Relaxed point defects in Sr2Bi2Se5 (P-3m1)

Each is one defect in a periodic cell, named by the atoms that it adds and removes. Nearby atoms may have rearranged, and its site needn't be the most stable one. Unless it was free, the lattice is the bulk crystal's, which may come from another functional.

One interstitial O atom (Bi32OSe80Sr32, charge -2), relaxed in r2SCAN+rVV10:
145
Lattice="0 0 16.909 17.0784 0 0 8.5392 14.7903 0" pbc="T T T"
Se 8.577 0.002 0.004
Se 12.775 0.004 0.005
Se 10.677 3.695 0.014
Se 4.288 7.426 0.005
Se 8.535 7.395 0.014
Se 12.809 7.398 0.016
Se 17.057 7.426 0.006
Se 6.389 11.061 0.005
Se 14.958 11.061 0.007
Se 19.213 11.093 0.009
O 2.136 1.231 1.007
Sr 4.047 2.336 1.724
Sr 17.304 2.337 1.725
Sr 10.675 13.816 1.725
Sr 8.491 2.456 1.852
Sr 12.862 2.457 1.853
Sr 6.37 6.121 1.852
Sr 14.974 6.126 1.854
Sr 10.674 6.162 1.858
Sr 19.212 6.205 1.871
Sr 8.556 9.904 1.853
Sr 12.79 9.909 1.854
Sr 17.071 9.857 1.858
Sr 21.356 9.856 1.856
Sr 14.981 13.537 1.871
Sr 23.45 13.537 1.87
Sr 19.217 13.566 1.855
Se 6.333 1.229 3.698
Se 10.676 1.249 3.668
Se 15.018 1.227 3.697
Se 4.23 4.865 3.697
Se 8.533 4.925 3.678
Se 12.815 4.925 3.684
Se 17.114 4.867 3.697
Se 6.42 8.614 3.669
Se 10.675 8.632 3.684
Se 14.926 8.618 3.672
Se 19.214 8.656 3.702
Se 17.107 12.31 3.702
Se 21.327 12.309 3.7
Se 8.574 12.384 3.697
Se 12.777 12.387 3.698
Se 2.134 1.229 4.065
Bi 8.523 0.004 5.602
Bi 12.83 0.001 5.6
Bi 6.375 3.684 5.579
Bi 10.675 3.689 5.589
Bi 14.977 3.681 5.579
Bi 4.26 7.381 5.604
Bi 8.53 7.403 5.589
Bi 12.822 7.404 5.594
Bi 17.09 7.381 5.603
Bi 6.415 11.112 5.6
Bi 10.678 11.131 5.579
Bi 14.939 11.113 5.602
Bi 19.217 11.096 5.624
Bi 0.02 0.012 5.682
Bi 4.253 0.014 5.682
Bi 2.135 3.677 5.68
Se 8.536 2.465 7.065
Se 12.813 2.463 7.061
Se 6.401 6.161 7.068
Se 10.674 6.163 7.064
Se 14.951 6.158 7.067
Se 19.214 6.242 7.121
Se 21.369 9.849 7.076
Se 8.541 9.865 7.061
Se 12.812 9.868 7.067
Se 17.065 9.851 7.075
Se 15.017 13.521 7.12
Se 23.413 13.518 7.119
Se 19.216 13.582 7.075
Se 4.312 2.491 7.158
Se 17.039 2.488 7.159
Se 10.678 13.511 7.159
Se 2.136 1.233 9.844
Se 6.398 1.231 9.845
Se 10.672 1.243 9.805
Se 14.948 1.23 9.846
Se 4.265 4.928 9.845
Se 8.524 4.923 9.818
Se 12.83 4.92 9.814
Se 6.413 8.629 9.807
Se 14.938 8.624 9.807
Se 19.213 8.649 9.826
Se 10.675 8.655 9.813
Se 8.537 12.336 9.846
Se 12.811 12.332 9.85
Se 17.094 12.313 9.826
Se 21.332 12.318 9.826
Se 17.085 4.928 9.85
Bi 6.389 3.688 11.321
Bi 10.676 3.701 11.28
Bi 14.961 3.687 11.323
Bi 8.544 7.397 11.281
Bi 12.807 7.393 11.28
Bi 17.08 7.402 11.296
Bi 21.35 7.402 11.293
Bi 10.673 11.114 11.322
Bi 14.95 11.087 11.298
Bi 19.214 11.092 11.33
Bi 23.476 11.092 11.296
Bi 17.083 14.785 11.292
Bi 21.34 14.788 11.295
Bi 0.019 0.012 11.359
Bi 4.251 0.011 11.36
Bi 2.137 3.675 11.36
Se 8.574 2.481 13.196
Se 12.782 2.483 13.2
Se 6.434 6.187 13.198
Se 10.676 6.167 13.218
Se 14.917 6.189 13.2
Se 19.216 6.205 13.176
Se 8.536 9.835 13.201
Se 12.811 9.828 13.2
Se 17.079 9.863 13.239
Se 21.349 9.863 13.234
Se 14.976 13.542 13.177
Se 23.451 13.548 13.18
Se 19.211 13.562 13.234
Se 17.123 2.447 13.254
Se 4.239 2.45 13.25
Se 10.676 13.61 13.253
Sr 6.449 1.234 15.019
Sr 14.905 1.238 15.022
Sr 4.293 4.967 15.02
Sr 17.059 4.968 15.019
Sr 8.52 12.294 15.02
Sr 12.826 12.29 15.02
Sr 10.677 1.239 15.07
Sr 8.538 4.928 15.072
Sr 12.814 4.931 15.074
Sr 6.408 8.627 15.07
Sr 10.672 8.633 15.075
Sr 14.938 8.628 15.072
Sr 19.213 8.623 15.08
Sr 17.072 12.329 15.08
Sr 21.353 12.331 15.078
Sr 2.138 1.234 15.516
Se 19.214 4.048 16.783
Se 13.115 14.615 16.783
Se 25.317 14.618 16.783
Se 6.381 3.681 16.888
Se 14.972 3.686 16.89
Se 10.671 11.124 16.89

One interstitial O atom (Bi32OSe80Sr32), relaxed in r2SCAN+rVV10:
145
Lattice="0 0 16.909 17.0784 0 0 8.5392 14.7903 0" pbc="T T T"
O 0.01 0 1.391
Sr 14.953 6.144 1.849
Sr 19.209 6.146 1.849
Sr 12.801 9.871 1.848
Sr 17.082 9.858 1.843
Sr 21.361 9.873 1.849
Sr 14.927 13.557 1.849
Sr 19.232 13.557 1.849
Sr 17.082 2.389 1.857
Sr 4.279 2.466 1.852
Sr 8.541 2.46 1.853
Sr 12.805 2.466 1.851
Sr 6.404 6.163 1.853
Sr 10.679 6.161 1.853
Sr 8.542 9.849 1.851
Sr 10.613 13.592 1.857
Sr 23.551 13.594 1.856
Se 6.407 1.225 3.691
Se 10.678 1.226 3.691
Se 2.187 1.255 3.75
Se 14.898 1.255 3.748
Se 4.271 4.926 3.692
Se 8.541 4.926 3.681
Se 12.814 4.924 3.692
Se 17.082 4.901 3.689
Se 6.406 8.625 3.692
Se 10.679 8.625 3.69
Se 14.941 8.622 3.673
Se 19.221 8.622 3.674
Se 8.541 12.263 3.748
Se 12.789 12.332 3.69
Se 17.079 12.326 3.674
Se 21.374 12.335 3.688
Bi 0.003 -0.001 5.613
Bi 4.275 0 5.614
Bi 12.808 0.001 5.613
Bi 2.14 3.698 5.613
Bi 6.408 3.696 5.603
Bi 10.676 3.697 5.602
Bi 14.945 3.698 5.612
Bi 8.542 7.395 5.602
Bi 12.819 7.399 5.603
Bi 17.08 7.392 5.592
Bi 21.341 7.4 5.603
Bi 6.406 11.091 5.613
Bi 10.676 11.089 5.614
Bi 14.941 11.093 5.594
Bi 19.217 11.095 5.592
Bi 17.081 14.779 5.603
Se 4.28 2.468 7.089
Se 8.54 2.459 7.078
Se 12.802 2.469 7.089
Se 17.08 2.458 7.089
Se 6.402 6.163 7.076
Se 10.678 6.163 7.078
Se 14.95 6.182 7.084
Se 19.206 6.184 7.085
Se 8.538 9.849 7.089
Se 12.83 9.853 7.086
Se 17.08 9.859 7.064
Se 21.325 9.856 7.085
Se 14.96 13.538 7.086
Se 19.199 13.539 7.086
Se 10.671 13.558 7.089
Se 23.486 13.559 7.089
Se 8.545 4.929 9.746
Se 2.143 1.234 9.802
Se 6.411 1.217 9.788
Se 10.673 1.213 9.789
Se 14.938 1.235 9.803
Se 4.258 4.942 9.788
Se 12.824 4.94 9.79
Se 17.079 4.94 9.799
Se 6.39 8.63 9.787
Se 10.693 8.632 9.788
Se 14.953 8.631 9.814
Se 19.207 8.63 9.814
Se 8.543 12.317 9.801
Se 12.82 12.32 9.797
Se 17.08 12.315 9.814
Se 21.341 12.316 9.799
Bi 6.42 3.706 11.242
Bi 10.661 3.703 11.244
Bi 8.54 7.377 11.242
Bi 14.945 3.707 11.269
Bi 19.211 3.708 11.267
Bi 12.811 7.395 11.284
Bi 17.079 7.398 11.296
Bi 21.345 7.394 11.285
Bi 10.687 11.086 11.267
Bi 14.948 11.088 11.296
Bi 19.209 11.087 11.297
Bi 23.473 11.085 11.267
Bi 8.539 14.788 11.274
Bi 12.82 14.781 11.268
Bi 17.078 14.785 11.284
Bi 21.339 14.779 11.268
Se 4.344 2.513 13.148
Se 8.54 9.776 13.149
Se 8.537 2.475 13.182
Se 12.732 2.509 13.151
Se 17.08 2.45 13.198
Se 6.412 6.165 13.184
Se 10.667 6.162 13.182
Se 14.941 6.159 13.211
Se 19.214 6.159 13.212
Se 12.803 9.865 13.212
Se 17.077 9.862 13.212
Se 21.353 9.864 13.211
Se 10.66 13.569 13.197
Se 14.938 13.564 13.212
Se 19.216 13.563 13.212
Se 23.497 13.566 13.198
Sr 2.268 1.31 14.934
Sr 14.81 1.309 14.933
Sr 8.54 12.172 14.935
Sr 6.42 1.238 15.05
Sr 4.283 4.943 15.05
Sr 8.539 4.929 15.035
Sr 12.797 4.94 15.05
Sr 10.656 1.237 15.05
Sr 17.078 4.913 15.055
Sr 6.402 8.613 15.05
Sr 10.679 8.611 15.05
Sr 14.946 8.628 15.053
Sr 19.212 8.63 15.052
Sr 12.795 12.334 15.056
Sr 17.078 12.323 15.053
Sr 21.364 12.333 15.056
Se -0.001 -0.001 16.453
Se 4.25 0.013 16.897
Se 12.83 0.012 16.896
Se 2.138 3.672 16.897
Se 6.412 3.701 16.901
Se 10.668 3.7 16.901
Se 14.944 3.671 16.897
Se 8.541 7.385 16.9
Se 12.812 7.393 16.904
Se 17.08 7.384 16.9
Se 21.347 7.397 16.904
Se 6.429 11.103 16.898
Se 10.653 11.104 16.897
Se 14.937 11.095 16.901
Se 19.223 11.097 16.9
Se 17.078 14.786 16.904

One interstitial O atom (Bi32OSe80Sr32, charge -1, atomic moments summing to 0.6 μB), relaxed in r2SCAN+rVV10:
145
Lattice="0 0 16.909 17.0784 0 0 8.5392 14.7903 0" pbc="T T T"
Se -0.001 0.001 0.003
Se 8.538 0.001 0
Se 12.83 0.004 0
Se 19.199 3.679 -0.001
Se 12.808 7.397 0.001
Se 17.074 7.392 0.01
Se 21.345 7.398 0.002
Se 10.658 11.116 -0.001
Se 14.937 11.097 0.012
Se 19.214 11.101 0.01
Se 23.492 11.114 0.005
Sr 8.536 2.474 1.827
Sr 6.408 6.16 1.83
Sr 10.664 6.162 1.828
Sr 14.936 6.155 1.836
Sr 19.214 6.158 1.837
Sr 12.795 9.863 1.834
Sr 21.351 9.863 1.837
Sr 14.936 13.569 1.834
Sr 19.215 13.569 1.836
Sr 17.076 2.436 1.898
Sr 4.249 2.456 1.86
Sr 12.824 2.458 1.862
Sr 8.538 9.881 1.862
Sr 17.076 9.862 1.851
Sr 10.643 13.575 1.901
Sr 23.507 13.579 1.9
Se 6.424 1.247 3.658
Se 10.647 1.248 3.659
Se 4.286 4.943 3.662
Se 8.537 4.929 3.666
Se 12.782 4.946 3.662
Se 17.074 4.943 3.671
Se 6.399 8.602 3.662
Se 10.672 8.602 3.662
Se 14.936 8.627 3.679
Se 19.212 8.627 3.682
Se 12.819 12.318 3.668
Se 17.075 12.33 3.679
Se 21.334 12.32 3.672
Se 2.142 1.242 3.753
Se 14.929 1.245 3.754
Se 8.532 12.308 3.753
Bi 4.291 0.003 5.547
Bi 8.535 0.002 5.593
Bi 12.778 0.004 5.554
Bi 6.401 3.704 5.581
Bi 10.67 3.705 5.582
Bi 14.93 3.729 5.553
Bi 19.218 3.73 5.556
Bi 8.537 7.401 5.582
Bi 12.811 7.406 5.595
Bi 17.072 7.41 5.609
Bi 21.338 7.405 5.594
Bi 10.688 11.082 5.55
Bi 14.946 11.101 5.609
Bi 19.205 11.096 5.607
Bi 23.463 11.082 5.556
Bi 17.076 0.009 6.398
Se 4.278 2.47 7.048
Se 8.539 9.854 7.05
Se 8.538 2.475 7.071
Se 12.799 2.476 7.05
Se 17.072 2.8 7.123
Se 6.408 6.166 7.07
Se 10.669 6.166 7.073
Se 14.931 6.199 7.077
Se 19.22 6.197 7.078
Se 12.826 9.845 7.073
Se 21.328 9.843 7.075
Se 17.076 9.868 7.091
Se 10.955 13.403 7.113
Se 23.199 13.405 7.12
Se 14.969 13.562 7.073
Se 19.182 13.56 7.072
O 8.55 14.785 8.455
Se 6.429 1.235 9.834
Se 10.639 1.233 9.831
Se 2.409 1.399 9.793
Se 14.66 1.395 9.788
Se 4.286 4.949 9.833
Se 8.535 4.929 9.818
Se 12.783 4.952 9.834
Se 6.393 8.598 9.835
Se 10.68 8.599 9.827
Se 14.943 8.628 9.838
Se 19.208 8.627 9.836
Se 8.532 11.993 9.79
Se 17.076 12.318 9.841
Se 17.077 4.94 9.859
Se 12.813 12.318 9.859
Se 21.335 12.321 9.859
Bi 25.611 14.788 10.511
Bi 8.535 0.002 11.317
Bi 6.409 3.698 11.302
Bi 10.664 3.695 11.302
Bi 4.275 7.388 11.315
Bi 8.541 7.386 11.3
Bi 12.798 7.392 11.314
Bi 17.079 7.395 11.328
Bi 14.943 11.089 11.328
Bi 19.213 11.086 11.328
Bi 4.292 0.003 11.354
Bi 12.777 0.003 11.351
Bi 2.149 3.716 11.359
Bi 14.923 3.72 11.351
Bi 6.393 11.065 11.359
Bi 10.682 11.066 11.354
Se 4.281 2.474 13.241
Se 8.541 2.464 13.229
Se 12.798 2.475 13.239
Se 17.079 2.485 13.154
Se 6.402 6.169 13.228
Se 10.679 6.165 13.227
Se 14.941 6.194 13.247
Se 19.212 6.197 13.25
Se 8.54 9.85 13.24
Se 12.827 9.848 13.246
Se 17.077 9.864 13.245
Se 10.685 13.547 13.157
Se 19.19 13.547 13.249
Se 23.469 13.555 13.153
Se 21.324 9.849 13.251
Se 14.966 13.549 13.251
Sr 2.102 1.216 15.009
Sr 14.975 1.216 15.01
Sr 17.077 4.912 15.048
Sr 12.792 12.334 15.05
Sr 21.367 12.337 15.05
Sr 8.532 12.361 15.012
Sr 6.401 1.226 15.074
Sr 10.676 1.227 15.074
Sr 4.259 4.935 15.074
Sr 8.54 4.931 15.058
Sr 12.816 4.934 15.074
Sr 6.397 8.638 15.075
Sr 10.679 8.634 15.075
Sr 14.947 8.636 15.081
Sr 19.203 8.636 15.083
Sr 17.075 12.319 15.081
Se 4.241 0.001 16.907
Se 6.398 3.697 16.899
Se 10.678 3.697 16.901
Se 14.953 3.678 16.907
Se 8.536 7.403 16.899

One interstitial P atom (Bi14PSe35Sr14, charge -3), loosely relaxed in r2SCAN+rVV10:
64
Lattice="8.5392 7.3952 0 -2.1348 11.0927 0 0 0 16.909" pbc="T T T"
Se 4.272 7.391 0.01
Sr -0.053 2.39 1.825
Sr 0.102 9.866 1.832
Sr 2.095 13.635 1.817
Sr 6.416 13.563 1.826
Sr 2.106 6.115 1.897
Sr 6.456 6.151 1.89
Sr 4.249 9.906 1.894
Se -0.076 4.771 3.516
Se 0 12.343 3.484
Se 4.188 12.475 3.484
Se 6.586 16.044 3.51
Se 4.299 4.984 3.628
Se 2.18 8.566 3.633
Se 6.333 8.605 3.624
Bi 4.459 14.993 5.449
Bi 0.08 7.137 5.476
Bi 6.108 11.141 5.485
Bi 4.263 7.4 5.603
Bi 2.187 3.447 5.825
Bi -1.92 11.258 5.804
Bi 1.883 11.215 5.863
Se -0.501 2.722 7.009
Se -0.042 9.305 7.02
Se 6.414 13.543 6.971
Se 2.635 13.847 7.016
Se 2.188 6.091 7.116
Se 6.465 6.224 7.079
Se 4.172 9.844 7.155
P -0.005 12.343 7.259
Se 0.007 4.919 9.852
Se 4.233 4.926 9.866
Se 6.415 8.601 9.861
Se 2.13 8.656 9.862
Se 4.241 12.312 9.864
Se 6.385 16.035 9.859
Se -0.009 12.318 10.045
Bi 0.004 7.392 11.298
Bi 4.271 7.391 11.323
Bi 6.4 11.078 11.302
Bi 4.261 14.791 11.312
Bi 2.133 3.726 11.418
Bi 8.516 7.376 11.421
Bi 2.161 11.067 11.425
Se 6.41 13.557 13.214
Se -0.029 2.465 13.273
Se 6.366 6.132 13.27
Se 2.138 6.206 13.267
Se 0.021 9.817 13.281
Se 4.322 9.842 13.268
Se 2.154 13.582 13.276
Sr -0.015 4.937 15.073
Sr 4.249 4.943 15.113
Sr 2.168 8.632 15.111
Sr 6.403 8.594 15.114
Sr 0 12.318 15.067
Sr 4.29 12.336 15.071
Sr 6.41 16.001 15.075
Se 2.094 3.694 16.842
Se 2.161 11.127 16.842
Se 6.392 11.08 16.848
Se 4.272 14.81 16.847
Se 0.028 7.392 16.854
Se -2.11 11.055 16.85

One interstitial P atom (Bi14PSe35Sr14, charge -1), loosely relaxed in r2SCAN+rVV10:
64
Lattice="8.5392 7.3952 0 -2.1348 11.0927 0 0 0 16.909" pbc="T T T"
Sr 2.125 6.14 1.771
Sr 4.286 9.841 1.809
Sr 2.105 13.543 1.845
Sr 6.419 13.566 1.787
Sr -0.023 2.369 1.867
Sr 6.424 6.171 1.867
Sr -0.024 9.858 1.858
Se 0.025 4.851 3.549
Se 4.282 4.952 3.609
Se 2.179 8.578 3.567
Se 4.332 12.343 3.578
Se 6.444 15.991 3.631
Se 6.389 8.625 3.681
Se 0.02 12.289 3.684
Bi 0.071 7.3 5.401
Bi 2.246 11.088 5.383
Bi 2.218 3.695 5.488
Bi 6.459 11.082 5.503
Bi 4.394 14.829 5.483
Bi 4.349 7.402 5.558
Bi -1.92 11.124 6.719
Se 0.484 9.559 6.934
Se 2.257 13.539 6.874
Se 2.175 6.124 6.97
Se 4.353 9.883 6.989
Se 6.456 13.58 6.984
Se 0.069 2.839 7.163
Se 6.262 6.035 7.193
P -0.843 10.967 9.259
Se 0.492 12.806 9.561
Se -0.095 5.015 9.848
Se 6.181 8.649 9.808
Se 4.241 12.349 9.832
Se 4.141 4.977 9.865
Se 2.084 8.616 9.858
Se 6.128 15.917 9.889
Bi 8.188 7.329 11.285
Bi 4.139 7.421 11.341
Bi -0.117 7.475 11.334
Bi 2.132 11.14 11.283
Bi 6.345 11.134 11.32
Bi 2.006 3.844 11.35
Bi 4.072 14.766 11.391
Se -0.086 2.462 13.205
Se -0.081 9.892 13.175
Se 4.206 9.915 13.216
Se 2.012 13.512 13.246
Se 6.334 13.552 13.218
Se 6.185 6.046 13.332
Se 2.005 6.2 13.258
Sr 6.34 8.592 15.033
Sr 2.075 8.664 15.045
Sr -0.088 12.298 15.047
Sr 6.335 16.019 15.031
Sr -0.076 4.906 15.066
Sr 4.139 4.88 15.116
Sr 4.209 12.34 15.082
Se -0.029 7.405 16.849
Se 2.051 3.641 16.904
Se 4.235 7.385 16.869
Se 8.496 7.363 16.869
Se 2.088 11.094 16.886
Se 6.374 11.058 16.869
Se 4.225 14.793 16.897

One interstitial P atom (Bi14PSe35Sr14, charge +1), relaxed in r2SCAN+rVV10:
64
Lattice="8.5392 7.3952 0 -2.1348 11.0927 0 0 0 16.909" pbc="T T T"
Se 0.001 7.366 -0.001
Se 6.385 11.079 0.002
Sr -0.021 2.405 1.844
Sr 6.363 6.139 1.833
Sr 4.234 9.845 1.847
Sr 0.007 9.854 1.838
Sr 2.11 6.103 1.851
Sr 2.09 13.541 1.866
Sr 6.383 13.518 1.861
Se 6.41 16.026 3.621
Se -0.027 4.802 3.698
Se 4.231 4.894 3.699
Se 2.121 8.549 3.679
Se 6.339 8.57 3.688
Se -0.036 12.297 3.713
Se 4.187 12.307 3.675
Bi 8.462 7.384 5.547
Bi 4.405 14.779 5.461
Bi -0.038 7.239 5.554
Bi 4.21 7.26 5.591
Bi 6.243 11.031 5.572
Bi 1.973 3.585 5.722
Bi 2.003 10.805 5.732
Se 6.432 6.115 7.025
Se -0.253 2.421 7.074
Se 2.035 6.133 7.101
Se -0.131 9.627 7.073
Se 4.214 9.754 7.129
Se 6.405 13.497 7.056
Se 2.462 14.45 7.45
P 1.005 12.736 7.452
Se 0.266 12.436 9.629
Se -0.004 4.957 9.805
Se 2.138 8.649 9.816
Se 6.34 8.6 9.834
Se 4.323 12.308 9.796
Se 6.334 15.996 9.798
Se 4.26 5.135 9.968
Bi 2.147 3.872 11.318
Bi 8.357 7.275 11.323
Bi -0.037 7.441 11.284
Bi 2.272 11.078 11.3
Bi 6.47 11.084 11.313
Bi 4.256 14.715 11.306
Bi 4.217 7.511 11.372
Se 0.009 2.451 13.176
Se 2.105 6.133 13.205
Se 6.511 6.208 13.165
Se 0.001 9.856 13.162
Se 2.143 13.587 13.194
Se 6.406 13.57 13.186
Se 4.272 9.958 13.254
Sr -0.004 12.309 15.031
Sr -0.026 4.9 15.072
Sr 4.272 4.923 15.071
Sr 2.118 8.631 15.062
Sr 6.412 8.649 15.076
Sr 4.261 12.364 15.091
Sr 6.44 16.008 15.083
Se 2.125 3.671 16.873
Se 4.25 7.385 16.873
Se 2.121 11.089 16.888
Se 4.259 14.793 16.903
Se 6.398 18.469 16.885

One interstitial P atom (Bi14PSe35Sr14, charge +3), loosely relaxed in r2SCAN+rVV10:
64
Lattice="8.5392 7.3952 0 -2.1348 11.0927 0 0 0 16.909" pbc="T T T"
Sr 0.008 2.471 1.805
Sr 2.151 6.186 1.797
Sr 6.422 6.169 1.788
Sr 4.28 9.836 1.782
Sr 0.036 9.886 1.783
Sr 2.15 13.558 1.792
Sr 6.425 13.576 1.782
Se 4.292 4.941 3.682
Se 0.015 4.984 3.746
Se 2.148 8.645 3.72
Se 6.42 8.635 3.704
Se 4.349 12.277 3.721
Se 0.019 12.35 3.67
Se 6.472 16.042 3.66
Bi 8.447 7.326 5.399
Bi 2.315 3.764 5.491
Bi 0.028 7.187 5.542
Bi 2.163 11.094 5.474
Bi 4.259 7.415 5.601
Bi 6.196 11.142 5.573
Bi 4.375 14.903 5.622
Se 2.283 13.628 6.992
Se 0.183 2.312 7.13
Se 2.169 6.13 7.069
Se 6.443 6.192 7.069
Se 4.223 9.885 7.076
Se -0.032 10.006 7.122
Se 6.42 13.527 7.081
P -0.039 12.286 7.877
Se 4.227 4.944 9.769
Se -0.007 4.971 9.779
Se 2.131 8.63 9.775
Se 6.361 8.596 9.785
Se 4.272 12.29 9.784
Se 6.323 16.009 9.788
Se -0.143 12.252 10.096
Bi 4.238 7.386 11.207
Bi -0.076 7.454 11.263
Bi 6.467 11.099 11.265
Bi 4.209 14.703 11.269
Bi 2.11 3.939 11.373
Bi 8.256 7.232 11.418
Bi 2.318 10.972 11.379
Se 6.4 13.56 13.146
Se -0.019 2.464 13.164
Se 2.109 6.15 13.173
Se 6.348 6.126 13.216
Se -0.006 9.85 13.165
Se 4.266 9.866 13.17
Se 2.119 13.552 13.16
Sr -0.025 4.912 15.04
Sr 2.124 8.631 15.038
Sr 6.41 8.633 15.047
Sr -0.008 12.321 15.014
Sr 4.271 12.347 15.029
Sr 6.418 16.017 15.038
Sr 4.249 4.898 15.06
Se 0.005 0.01 16.888
Se 2.13 3.697 16.904
Se 0.012 7.394 16.886
Se 4.274 7.386 16.87
Se 2.157 11.1 16.874
Se 6.401 11.098 16.904
Se 4.28 14.794 16.896

One interstitial P atom (Bi14PSe35Sr14, charge +5), relaxed in r2SCAN+rVV10:
64
Lattice="8.5392 7.3952 0 -2.1348 11.0927 0 0 0 16.909" pbc="T T T"
Se 2.13 3.702 0.001
Se 0.001 7.384 0.011
Se 6.397 11.095 0.011
Se 4.28 14.794 0.011
Sr 0.001 2.457 1.766
Sr 2.149 6.172 1.778
Sr 6.387 6.174 1.771
Sr 4.268 9.841 1.775
Sr 0.005 9.865 1.763
Sr 2.132 13.56 1.769
Sr 6.408 13.555 1.767
Se -0.005 12.322 3.677
Se 4.29 4.918 3.755
Se 0.005 4.99 3.831
Se 2.099 8.622 3.759
Se 6.407 8.656 3.759
Se 4.326 12.286 3.812
Se 6.332 15.989 3.815
Bi 2.257 3.782 5.407
Bi 8.412 7.441 5.407
Bi 2.144 10.968 5.399
Bi 0.084 7.085 5.634
Bi 6.095 11.16 5.624
Bi 4.499 15.019 5.632
Bi 4.266 7.403 5.661
Se 2.191 6.052 7.12
Se 6.474 6.254 7.12
Se 4.154 9.876 7.121
Se 6.409 13.551 7.131
Se 0.305 2.308 7.209
Se -0.009 10.199 7.216
Se 1.866 13.368 7.224
P 0.006 12.328 7.916
Se 0.01 4.974 9.776
Se 4.259 4.951 9.764
Se 2.15 8.627 9.767
Se 6.383 8.605 9.767
Se 4.303 12.281 9.784
Se 6.345 16.007 9.774
Se -0.018 12.33 10.08
Bi 4.265 7.394 11.191
Bi -0.059 7.466 11.268
Bi 6.511 11.102 11.276
Bi 4.237 14.685 11.273
Bi 2.138 3.991 11.399
Bi 8.274 7.228 11.397
Bi 2.386 10.953 11.402
Se 0.004 2.465 13.146
Se 0.005 9.856 13.144
Se 2.139 13.559 13.148
Se 6.411 13.556 13.132
Se 6.393 6.14 13.176
Se 2.128 6.179 13.175
Se 4.29 9.858 13.175
Sr -0.019 4.911 15.024
Sr 4.266 4.909 15.042
Sr 2.122 8.639 15.036
Sr 6.423 8.632 15.035
Sr 0 12.323 14.995
Sr 4.272 12.348 15.024
Sr 6.429 16.008 15.022
Se 4.267 7.394 16.887
Se 2.141 11.094 16.906
Se 6.402 18.48 16.906

One interstitial P atom (Bi14PSe35Sr14, charge -2, atomic moments summing to 0.7 μB), loosely relaxed in r2SCAN+rVV10:
64
Lattice="8.5392 7.3952 0 -2.1348 11.0927 0 0 0 16.909" pbc="T T T"
Sr 2.124 6.141 1.76
Sr 4.286 9.846 1.801
Sr -0.023 9.859 1.844
Sr 2.106 13.54 1.832
Sr 6.414 13.572 1.78
Sr -0.018 2.374 1.86
Sr 6.423 6.173 1.857
Se 0.021 4.858 3.536
Se 4.279 4.951 3.594
Se 2.179 8.577 3.552
Se 4.33 12.341 3.564
Se 6.444 16 3.612
Se 6.391 8.631 3.664
Se 0.02 12.287 3.662
Bi 0.072 7.309 5.399
Bi 2.24 11.083 5.383
Bi 2.215 3.695 5.479
Bi 6.454 11.086 5.502
Bi 4.388 14.832 5.482
Bi 4.351 7.401 5.557
Bi -1.928 11.142 6.754
Se 0.489 9.557 6.931
Se 2.256 13.548 6.868
Se 2.176 6.121 6.965
Se 4.35 9.885 6.986
Se 6.448 13.583 6.978
Se 0.067 2.855 7.164
Se 6.252 6.032 7.191
P -0.84 10.953 9.271
Se 0.504 12.781 9.563
Se 6.175 8.637 9.814
Se 4.245 12.354 9.849
Se -0.08 5.017 9.873
Se 4.141 4.959 9.887
Se 2.089 8.617 9.874
Se 6.128 15.903 9.902
Bi 8.161 7.312 11.284
Bi -0.118 7.465 11.338
Bi 2.144 11.115 11.293
Bi 6.35 11.127 11.3
Bi 2.008 3.831 11.362
Bi 4.142 7.413 11.35
Bi 4.071 14.755 11.4
Se -0.08 2.453 13.211
Se -0.082 9.902 13.188
Se 4.197 9.899 13.231
Se 6.331 13.561 13.238
Se 2.015 6.186 13.269
Se 2.03 13.528 13.276
Se 6.192 6.078 13.361
Sr -0.08 4.907 15.044
Sr 6.34 8.609 15.027
Sr 2.064 8.658 15.027
Sr -0.088 12.303 15.034
Sr 6.336 16.029 15.021
Sr 4.141 4.89 15.108
Sr 4.213 12.335 15.07
Se 2.052 3.645 16.902
Se -0.032 7.402 16.851
Se 4.234 7.393 16.873
Se 8.495 7.37 16.874
Se 2.09 11.09 16.883
Se 6.38 11.066 16.875
Se 4.223 14.796 16.896

One interstitial P atom (Bi14PSe35Sr14, atomic moments summing to 0.6 μB), loosely relaxed in r2SCAN+rVV10:
64
Lattice="8.5392 7.3952 0 -2.1348 11.0927 0 0 0 16.909" pbc="T T T"
Sr -0.038 2.411 1.81
Sr 2.112 6.075 1.836
Sr 6.369 6.134 1.836
Sr 0.03 9.839 1.805
Sr 4.247 9.838 1.834
Sr 2.107 13.546 1.845
Sr 6.369 13.535 1.825
Se -0.078 4.839 3.628
Se 2.161 8.5 3.612
Se -0.029 12.3 3.627
Se 6.465 16.04 3.586
Se 4.259 4.871 3.705
Se 6.362 8.578 3.668
Se 4.214 12.308 3.669
Bi 0.053 7.253 5.549
Bi 4.476 14.811 5.464
Bi 6.402 18.447 5.518
Bi 1.964 3.534 5.641
Bi 4.242 7.271 5.572
Bi 2.07 10.872 5.634
Bi 6.295 11.037 5.553
Se 6.505 6.155 7.003
Se -0.054 9.688 7.042
Se 6.485 13.51 7.032
Se -0.178 2.395 7.052
Se 2.111 6.081 7.087
Se 4.238 9.783 7.099
P 1.233 12.902 7.223
Se 2.762 14.45 7.561
Se -0.053 4.928 9.835
Se 2.093 8.645 9.839
Se -0.03 12.347 9.838
Se 6.337 16.028 9.826
Se 6.333 8.618 9.852
Se 4.25 12.308 9.853
Se 4.174 5.084 10.013
Bi -0.056 7.413 11.297
Bi 8.468 7.379 11.313
Bi 2.122 11.092 11.326
Bi 6.363 11.084 11.323
Bi 4.222 14.796 11.339
Bi 2.054 3.745 11.373
Bi 4.201 7.483 11.408
Se -0.032 2.447 13.241
Se 2.073 6.165 13.249
Se 6.396 6.167 13.237
Se -0.029 9.847 13.216
Se 2.107 13.57 13.228
Se 6.374 13.572 13.215
Se 4.235 9.927 13.281
Sr -0.044 4.913 15.072
Sr 4.237 4.925 15.066
Sr 2.103 8.624 15.078
Sr 6.372 8.622 15.081
Sr -0.024 12.303 15.053
Sr 4.246 12.353 15.078
Sr 6.391 16.008 15.074
Se 2.107 3.66 16.879
Se -0.016 7.365 16.901
Se 4.238 7.372 16.898
Se 2.126 11.094 16.893
Se 6.37 11.079 16.899
Se 4.238 14.79 16.901
Se 6.384 18.457 16.89
